Relaxed surfaces of Hf3Mo2C4 (C2/m)

Miller indices refer to the conventional cell with roughly a = 10.8 Å, b = 3.2 Å, c = 7.9 Å, beta = 122.9°. A slab's termination, or an adsorbate's site, needn't be the most stable one. Unless it was free, the lattice is the bulk crystal's, which may come from another functional.

A (31-2) slab (16 C, 12 Hf and 8 Mo atoms), relaxed in r2SCAN:
36
Lattice="6.9113 0 0 -0.2693 7.2203 0 0 0 22.2638" pbc="T T F"
C 1.997 0.65 7.62
C 3.406 3.556 7.585
C 4.679 6.476 7.607
Hf 4.149 1.392 7.739
C 0.39 4.949 7.679
Hf 2.548 5.703 7.739
Hf 1.237 2.789 7.785
Mo 5.254 4.537 7.758
Mo -0.166 6.955 7.955
Mo 4.576 6.543 9.811
C 4.195 1.364 9.949
Hf 2.1 0.612 10.024
C 1.31 2.78 9.96
Hf 3.469 3.546 9.99
C 2.605 5.667 9.961
C 6.631 7.073 10.022
Hf 0.472 4.909 10.05
Mo 6.227 1.904 10.156
Mo 4.136 1.445 12.108
Hf 1.352 2.737 12.24
C 3.462 3.496 12.242
Hf 2.71 5.661 12.214
C 2.141 0.569 12.304
C 6.168 1.986 12.315
C 0.577 4.903 12.303
Hf 6.625 7.024 12.274
Mo 5.517 4.027 12.452
Mo 3.348 3.614 14.309
Hf 2.214 0.56 14.479
Hf 6.213 1.957 14.525
Hf 0.634 4.866 14.525
Mo 4.839 6.032 14.506
C 1.454 2.7 14.644
C 2.792 5.62 14.585
C 5.414 4.094 14.657
C -0.224 7.013 14.679

A (31-2) slab with N added as an adsorbate (16 C, 12 Hf, 8 Mo and 1 N atoms), relaxed in r2SCAN with the first 18 atoms held:
37
Lattice="6.9113 0 0 -0.2693 7.2203 0 0 0 22.2638" pbc="T T F"
C 3.406 3.556 6.335
C 1.997 0.65 6.37
C 0.39 4.949 6.429
C 4.679 6.476 6.357
Hf 4.149 1.392 6.489
Hf 1.237 2.789 6.535
Mo 5.254 4.537 6.508
Hf 2.548 5.703 6.489
Mo -0.166 6.955 6.705
Mo 4.576 6.543 8.561
C 4.195 1.364 8.699
C 1.31 2.78 8.71
Hf 3.469 3.546 8.74
C 2.605 5.667 8.711
Hf 2.1 0.612 8.774
Hf 0.472 4.909 8.8
C 6.631 7.073 8.772
Mo 6.227 1.904 8.906
Mo 4.134 1.486 10.91
Hf 1.339 2.751 10.987
C 3.455 3.508 10.977
Hf 2.714 5.648 10.964
Hf 6.637 7.022 11.012
C 2.143 0.572 11.061
C 6.174 2 11.059
C 0.599 4.909 11.07
Mo 5.516 4.054 11.18
Mo 3.414 3.499 13.028
Hf 2.256 0.594 13.232
N 4.152 1.406 13.239
Hf 6.181 1.941 13.255
Hf 0.656 4.865 13.28
C 2.789 5.587 13.327
Mo 4.809 6.037 13.251
C 1.464 2.722 13.365
C 5.451 4.142 13.389
C 6.64 6.986 13.399
